Relaxed crystal structures

La2Ni8P (Amm2), relaxed in r2SCAN:
{"group": "Amm2", "cell": {"a": 3.933, "b": 16.54, "c": 4.885}, "sites": [["La", "4d", 0, 0.1216, 0], ["Ni", "2a", 0, 0, 0.493], ["Ni", "2b", 0.5, 0, 0.1731], ["Ni", "4d", 0, 0.2078, 0.501], ["Ni", "4e", 0.5, 0.1178, 0.4988], ["Ni", "4e", 0.5, 0.2497, 0.2494], ["P", "2b", 0.5, 0, 0.7118]]}

LaMnNi4 (Cccm), relaxed in r2SCAN:
{"group": "Cccm", "cell": {"a": 5.012, "b": 8.723, "c": 8.114}, "sites": [["La", "4a", 0, 0, 0.25], ["Ni", "8h", 0, 0.3363, 0.25], ["Ni", "4d", 0, 0.5, 0], ["Mn", "4e", 0.25, 0.25, 0], ["Ni", "4f", 0.25, 0.75, 0]]}

LaMnNi4 (P63/mmc), relaxed in r2SCAN:
{"group": "P6_3/mmc", "cell": {"a": 5.052, "c": 7.964}, "sites": [["La", "2b", 0, 0, 0.25], ["Mn", "2c", "1/3", "2/3", 0.25], ["Ni", "2d", "1/3", "2/3", 0.75], ["Ni", "6g", 0.5, 0, 0]]}

LaFeNi4 (P63/mmc), relaxed in r2SCAN:
{"group": "P6_3/mmc", "cell": {"a": 5.043, "c": 7.843}, "sites": [["La", "2b", 0, 0, 0.25], ["Fe", "2c", "1/3", "2/3", 0.25], ["Ni", "2d", "1/3", "2/3", 0.75], ["Ni", "6g", 0.5, 0, 0]]}

La2MnNi3 (R-3m), relaxed in r2SCAN:
{"group": "R-3m", "cell": {"a": 5.421, "c": 12.254}, "sites": [["La", "6c", 0, 0, 0.3726], ["Mn", "3a", 0, 0, 0], ["Ni", "9d", 0.5, 0, 0.5]]}

LaMnNi3Cu (P63/mmc), relaxed in r2SCAN:
{"group": "P6_3/mmc", "cell": {"a": 5.135, "c": 7.892}, "sites": [["La", "2b", 0, 0, 0.25], ["Mn", "2c", "1/3", "2/3", 0.25], ["Cu", "2d", "1/3", "2/3", 0.75], ["Ni", "6g", 0.5, 0, 0]]}

LaMnNi4 (F-43m), relaxed in r2SCAN:
{"group": "F-43m", "cell": {"a": 7.025}, "sites": [["La", "4a", 0, 0, 0], ["Mn", "4c", 0.25, 0.25, 0.25], ["Ni", "16e", 0.6233, 0.6233, 0.6233]]}

LaMnNi3Pd (P63/mmc), relaxed in r2SCAN:
{"group": "P6_3/mmc", "cell": {"a": 5.149, "c": 8.221}, "sites": [["La", "2b", 0, 0, 0.25], ["Mn", "2c", "1/3", "2/3", 0.25], ["Pd", "2d", "1/3", "2/3", 0.75], ["Ni", "6g", 0.5, 0, 0]]}
